Relaxed surfaces of Sr3NiPd8 (P-6m2)

Miller indices refer to the conventional cell with roughly a = 5.4 Å, c = 17.4 Å. A slab's termination, or an adsorbate's site, needn't be the most stable one. Unless it was free, the lattice is the bulk crystal's, which may come from another functional.

A (0001) slab (4 Ni, 32 Pd and 12 Sr atoms, net moment 2.7 μB), relaxed in PBEsol with the first 30 atoms held:
48
Lattice="5.4182 0 0 0 9.3846 0 0 0 32.7967" pbc="T T F"
Sr 0 0 11.945
Ni 2.709 1.564 11.945
Ni 0 3.128 11.945
Sr 2.709 4.692 11.945
Ni 0 6.256 11.945
Ni 2.709 7.821 11.945
Pd 1.348 2.35 13.936
Pd 4.07 2.35 13.936
Pd 0 4.685 13.936
Pd 1.361 7.042 13.936
Pd 4.058 7.042 13.936
Pd 2.709 9.378 13.936
Sr 0 0 15.529
Sr 2.709 4.692 15.529
Pd 2.709 1.564 16.189
Pd 0 6.256 16.189
Sr 0 3.128 16.932
Sr 2.709 7.821 16.932
Pd 1.347 0.778 18.426
Pd 4.071 0.778 18.426
Pd 2.709 3.137 18.426
Pd 1.362 5.47 18.426
Pd 4.056 5.47 18.426
Pd 0 7.829 18.426
Pd 0 0 20.643
Pd 2.709 1.564 20.643
Sr 0 3.128 20.643
Pd 2.709 4.692 20.643
Pd 0 6.256 20.643
Sr 2.709 7.821 20.643
Pd 0 6.275 7.805
Sr 2.709 4.744 8.265
Sr 0 9.346 8.335
Pd 2.709 0.01 9.979
Pd 1.355 2.339 9.967
Pd 4.063 2.339 9.967
Pd 0 4.671 9.958
Pd 1.365 7.053 9.973
Pd 4.053 7.053 9.973
Pd 1.34 0.761 22.833
Pd 4.079 0.761 22.833
Pd 2.709 3.155 22.846
Pd 1.355 5.482 22.844
Pd 4.064 5.482 22.844
Pd 0 7.808 22.833
Sr 2.709 7.839 24.392
Sr 0 3.098 24.453
Pd 2.709 1.545 24.976

A (0001) slab (2 Ni, 16 Pd and 6 Sr atoms, net moment 1.3 μB), relaxed in PBEsol with the first 12 atoms held:
24
Lattice="5.4182 0 0 -2.7091 4.6923 0 0 0 32.0538" pbc="T T F"
Sr 0 0 11.945
Ni 2.709 1.564 11.945
Ni 0 3.128 11.945
Pd -1.348 2.35 13.936
Pd 1.348 2.35 13.936
Pd 0 4.685 13.936
Sr 0 0 15.529
Pd 2.709 1.564 16.189
Sr 0 3.128 16.932
Pd 1.347 0.778 18.426
Pd 4.071 0.778 18.426
Pd 2.709 3.137 18.426
Pd 2.709 1.564 7.829
Sr 0 0 8.2
Pd -1.344 2.352 9.978
Pd 1.344 2.352 9.978
Pd 0 4.68 9.978
Pd 0 0 20.629
Pd 2.709 1.564 20.647
Sr 0 3.128 20.611
Pd 1.352 0.781 22.84
Pd 4.066 0.781 22.84
Pd 2.709 3.131 22.84
Sr 0 3.128 24.299

A (10-10) slab (6 Ni, 48 Pd and 18 Sr atoms, net moment 4.2 μB), relaxed in PBEsol with the first 24 atoms held:
72
Lattice="5.4182 0 0 0 17.3967 0 0 0 27.9282" pbc="T T F"
Ni 0 0 12.401
Sr 0 4.988 12.401
Pd 2.709 6.481 12.392
Sr 0 8.698 12.401
Pd 2.709 10.916 12.392
Sr 0 12.409 12.401
Pd 1.348 1.991 13.179
Pd 4.07 1.991 13.179
Pd 1.348 15.406 13.179
Pd 4.07 15.406 13.179
Ni 2.709 0 13.965
Pd 2.709 4.245 13.965
Pd 2.709 8.698 13.965
Pd 2.709 13.152 13.965
Pd 1.347 6.481 14.751
Pd 4.071 6.481 14.751
Pd 1.347 10.916 14.751
Pd 4.071 10.916 14.751
Sr 0 0 15.529
Pd 2.709 1.991 15.536
Sr 0 3.584 15.529
Pd 0 8.698 15.529
Sr 0 13.813 15.529
Pd 2.709 15.406 15.536
Sr 2.709 4.754 7.535
Sr 2.709 12.643 7.535
Pd 0 6.52 7.732
Pd 0 10.876 7.732
Sr 2.709 8.698 7.949
Ni 2.709 0 8.118
Pd 1.372 2.04 8.532
Pd 4.047 2.04 8.532
Pd 1.372 15.357 8.532
Pd 4.047 15.357 8.532
Ni 0 0 9.055
Pd 0 4.261 9.192
Pd 0 13.136 9.192
Pd 0 8.698 9.29
Pd 1.376 6.458 10.033
Pd 4.042 6.458 10.033
Pd 1.376 10.939 10.033
Pd 4.042 10.939 10.033
Pd 0 1.969 10.837
Sr 2.709 3.577 10.834
Sr 2.709 13.82 10.834
Pd 0 15.427 10.837
Sr 2.709 0 10.911
Pd 2.709 8.698 10.891
Sr 2.709 8.698 17.019
Ni 2.709 0 17.076
Sr 2.709 4.99 17.099
Pd 0 6.517 17.088
Pd 0 10.88 17.088
Sr 2.709 12.406 17.099
Pd 1.374 2.025 17.89
Pd 4.044 2.025 17.89
Pd 1.374 15.372 17.89
Pd 4.044 15.372 17.89
Ni 0 0 18.588
Pd 0 4.23 18.749
Pd 0 13.167 18.749
Pd 0 8.698 18.981
Pd 1.375 6.446 19.396
Pd 4.043 6.446 19.396
Pd 1.375 10.95 19.396
Pd 4.043 10.95 19.396
Pd 2.709 8.698 19.844
Sr 2.709 0 20.028
Pd 0 1.932 20.191
Pd 0 15.464 20.191
Sr 2.709 3.843 20.413
Sr 2.709 13.554 20.413

A (10-11) slab (6 Ni, 48 Pd and 18 Sr atoms, net moment 4.9 μB), relaxed in PBEsol with the first 26 atoms held:
72
Lattice="5.4182 0 0 2.7091 18.0184 0 0 0 28.813" pbc="T T F"
Sr 2.709 12.114 12.052
Sr 5.418 6.769 12.23
Pd 5.418 13.65 12.474
Pd 2.709 2.062 12.581
Pd 2.709 8.912 12.8
Sr 2.709 15.575 12.985
Sr 5.418 10.352 13.197
Pd 5.418 17.495 13.511
Pd 2.709 6.362 13.741
Sr 5.418 1.016 13.919
Pd 1.347 4.016 13.922
Pd 4.071 4.016 13.922
Ni 5.418 15.167 14.496
Pd 4.07 13.042 14.729
Pd 6.767 13.042 14.729
Pd 2.709 10.662 14.9
Pd 1.347 8.298 15.077
Pd 4.071 8.298 15.077
Pd 5.418 5.954 15.251
Sr 2.709 1.964 15.794
Pd 4.07 16.887 15.766
Pd 6.767 16.887 15.766
Ni 2.709 14.76 16.006
Pd 5.418 3.408 16.175
Sr 5.418 10.892 16.583
Sr 2.709 5.547 16.761
Sr 2.709 7.804 8.004
Pd 2.709 15 8.032
Pd 5.418 3.301 8.239
Pd 5.418 10.063 8.295
Sr 2.709 11.856 8.508
Sr 5.418 16.547 8.577
Pd 5.418 0.734 9.012
Sr 2.709 2.398 9.058
Pd 5.418 7.57 9.294
Pd 1.352 5.267 9.441
Pd 4.066 5.267 9.441
Ni 2.709 16.399 10.055
Pd 4.06 14.256 10.218
Pd 6.776 14.256 10.218
Pd 5.418 11.902 10.299
Pd 4.041 9.558 10.528
Pd 6.795 9.558 10.528
Pd 2.709 7.171 10.81
Pd 1.367 0.114 11.217
Pd 4.052 0.114 11.217
Sr 5.418 3.133 11.244
Ni 5.418 15.987 11.49
Pd 2.709 4.602 11.655
Pd 2.709 12.461 17.049
Pd 5.418 0.806 17.141
Pd 5.418 7.614 17.321
Sr 5.418 14.401 17.418
Sr 2.709 9.098 17.691
Pd 2.709 16.239 18.03
Pd 1.356 2.755 18.407
Pd 4.062 2.755 18.407
Sr 5.418 17.817 18.496
Pd 5.418 5.064 18.558
Ni 2.709 13.868 19.221
Pd 4.07 11.719 19.275
Pd 6.767 11.719 19.275
Pd 5.418 9.403 19.433
Pd 2.709 4.78 19.567
Pd 1.383 7.112 19.585
Pd 4.035 7.112 19.585
Ni 5.418 13.656 20.066
Pd 4.062 15.727 20.254
Pd 6.774 15.727 20.254
Sr 5.418 0.896 20.583
Pd 2.709 2.211 20.603
Sr 2.709 9.602 21.076

A (10-12) slab (6 Ni, 48 Pd and 18 Sr atoms, net moment 5 μB), relaxed in PBEsol with the first 28 atoms held:
72
Lattice="5.4182 0 0 0 19.7666 0 0 0 27.658" pbc="T T F"
Pd 1.361 15.951 11.699
Pd 4.058 15.951 11.699
Sr 0 7.951 11.83
Pd 0 11.327 11.882
Sr 2.709 18.958 12.436
Pd 0 3.2 12.821
Sr 2.709 13.083 12.821
Pd 0 0.51 13.138
Pd 1.347 5.521 13.189
Pd 4.071 5.521 13.189
Pd 0 17.562 13.46
Pd 2.709 7.862 13.559
Pd 0 14.832 13.773
Pd 1.348 10.219 13.938
Pd 4.07 10.219 13.938
Sr 2.709 2.457 14.198
Ni 0 12.341 14.198
Sr 2.709 16.237 14.523
Pd 0 4.413 15.243
Sr 0 7.701 15.249
Pd 1.362 19.157 15.214
Pd 4.056 19.157 15.214
Pd 0 1.715 15.574
Ni 2.709 11.598 15.574
Pd 1.348 13.723 15.828
Pd 4.07 13.723 15.828
Sr 2.709 5.723 15.959
Pd 2.709 9.1 16.012
Sr 2.709 10.339 7.738
Pd 2.709 13.549 7.839
Sr 0 1.568 8.247
Sr 0 14.983 8.727
Pd 2.709 5.419 8.879
Pd 2.709 2.759 9.005
Pd 1.352 7.789 9.087
Pd 4.066 7.789 9.087
Pd 2.709 0.012 9.341
Pd 0 10.08 9.412
Pd 2.709 17.101 9.67
Pd 1.358 12.399 9.817
Pd 4.06 12.399 9.817
Sr 0 4.811 10.148
Ni 2.709 14.537 10.133
Sr 0 18.443 10.366
Pd 1.339 1.633 11.048
Pd 4.079 1.633 11.048
Sr 2.709 9.902 11.13
Pd 2.709 6.681 11.161
Pd 2.709 3.97 11.397
Ni 0 13.817 11.45
Sr 0 16.675 16.574
Pd 2.709 0.96 16.934
Sr 0 10.989 16.881
Pd 2.709 17.98 17.138
Pd 1.355 3.29 17.326
Pd 4.064 3.29 17.326
Pd 2.709 15.284 17.642
Pd 0 5.565 17.695
Pd 2.709 12.576 17.872
Pd 1.359 7.826 18.02
Pd 4.059 7.826 18.02
Sr 0 0.372 18.391
Ni 2.709 9.927 18.407
Sr 0 14.101 19.091
Ni 0 9.502 19.203
Pd 1.341 17.039 19.221
Pd 4.077 17.039 19.221
Pd 2.709 2.218 19.32
Sr 2.709 5.313 19.431
Pd 2.709 19.373 19.395
Pd 1.353 11.434 19.85
Pd 4.066 11.434 19.85
